Relaxed structures: Ru3RhAl4

One point defect at a time was put into Ru3RhAl4: Al-on-Ru antisite (site 1 of 2); Rh vacancy. The perfect cell has 40 atoms. Its lattice was held, and the atoms relaxed.

Ru3RhAl4 (I4/mmm), relaxed in PBEsol:
{"group": "I4/mmm", "cell": {"a": 4.2, "c": 11.921}, "sites": [["Al", "8g", 0, 0.5, 0.1254], ["Rh", "2b", 0, 0, 0.5], ["Ru", "2a", 0, 0, 0], ["Ru", "4e", 0, 0, 0.2491]]}

Ru3RhAl4 (I4/mmm), relaxed in r2SCAN+SOC:
{"group": "I4/mmm", "cell": {"a": 4.21, "c": 11.937}, "sites": [["Al", "8g", 0, 0.5, 0.1254], ["Rh", "2b", 0, 0, 0.5], ["Ru", "2a", 0, 0, 0], ["Ru", "4e", 0, 0, 0.2492]]}

A neutral Al-on-Ru antisite (site 1 of 2) in Ru3RhAl4 (I4/mmm), 40-atom cell, relaxed in r2SCAN:
{"group": "I4/m", "cell": {"a": 9.411, "c": 11.945}, "sites": [["Al", "2a", 0, 0, 0], ["Al", "8g", 0, 0.5, 0.1257], ["Al", "16i", 0.1005, 0.802, 0.3726], ["Al", "16i", 0.1069, 0.7889, 0.1301], ["Rh", "2b", 0, 0, 0.5], ["Rh", "8h", 0.0972, 0.2917, 0], ["Ru", "4e", 0, 0, 0.2357], ["Ru", "8h", 0.098, 0.2993, 0.5], ["Ru", "16i", 0.0969, 0.2987, 0.2481]]}

A neutral Al-on-Ru antisite (site 1 of 2) in Ru3RhAl4 (I4/mmm), 40-atom cell, relaxed in PBEsol:
{"group": "I4/m", "cell": {"a": 9.391, "c": 11.921}, "sites": [["Al", "2a", 0, 0, 0], ["Al", "8g", 0, 0.5, 0.1254], ["Al", "16i", 0.1003, 0.8018, 0.373], ["Al", "16i", 0.1068, 0.7894, 0.1299], ["Rh", "2b", 0, 0, 0.5], ["Rh", "8h", 0.0971, 0.2923, 0], ["Ru", "4e", 0, 0, 0.2363], ["Ru", "8h", 0.0984, 0.2991, 0.5], ["Ru", "16i", 0.0968, 0.2987, 0.2483]]}

A neutral Al-on-Ru antisite (site 1 of 2) in Ru3RhAl4 (I4/mmm), 40-atom cell, relaxed in r2SCAN+SOC:
{"group": "I4/m", "cell": {"a": 9.414, "c": 11.937}, "sites": [["Al", "2a", 0, 0, 0], ["Al", "8g", 0, 0.5, 0.1258], ["Al", "16i", 0.1005, 0.802, 0.3726], ["Al", "16i", 0.1069, 0.7889, 0.1301], ["Rh", "2b", 0, 0, 0.5], ["Rh", "8h", 0.0972, 0.2917, 0], ["Ru", "4e", 0, 0, 0.2357], ["Ru", "8h", 0.0979, 0.2993, 0.5], ["Ru", "16i", 0.0969, 0.2987, 0.2481]]}

A neutral Rh vacancy in Ru3RhAl4 (I4/mmm), 40-atom cell, relaxed in r2SCAN:
{"group": "I4/m", "cell": {"a": 9.411, "c": 11.945}, "sites": [["Al", "8g", 0, 0.5, 0.1268], ["Al", "16i", 0.1007, 0.7992, 0.3743], ["Al", "16i", 0.1008, 0.7989, 0.1258], ["Rh", "8h", 0.1007, 0.3007, 0.5], ["Ru", "2b", 0, 0, 0.5], ["Ru", "4e", 0, 0, 0.2509], ["Ru", "8h", 0.0991, 0.2983, 0], ["Ru", "16i", 0.099, 0.2983, 0.2489]]}

A neutral Rh vacancy in Ru3RhAl4 (I4/mmm), 40-atom cell, relaxed in PBEsol:
{"group": "I4/m", "cell": {"a": 9.391, "c": 11.921}, "sites": [["Al", "8g", 0, 0.5, 0.1269], ["Al", "16i", 0.0998, 0.8006, 0.1248], ["Al", "16i", 0.1003, 0.7991, 0.3747], ["Rh", "8h", 0.1016, 0.3007, 0.5], ["Ru", "2b", 0, 0, 0.5], ["Ru", "4e", 0, 0, 0.2519], ["Ru", "8h", 0.0993, 0.2996, 0], ["Ru", "16i", 0.0995, 0.2982, 0.2487]]}

A neutral Rh vacancy in Ru3RhAl4 (I4/mmm), 40-atom cell, relaxed in r2SCAN+SOC:
{"group": "I4/m", "cell": {"a": 9.414, "c": 11.937}, "sites": [["Al", "8g", 0, 0.5, 0.1268], ["Al", "16i", 0.1007, 0.7992, 0.3744], ["Al", "16i", 0.1008, 0.7988, 0.1257], ["Rh", "8h", 0.1007, 0.3006, 0.5], ["Ru", "2b", 0, 0, 0.5], ["Ru", "4e", 0, 0, 0.2509], ["Ru", "8h", 0.0991, 0.2984, 0], ["Ru", "16i", 0.0989, 0.2982, 0.2488]]}
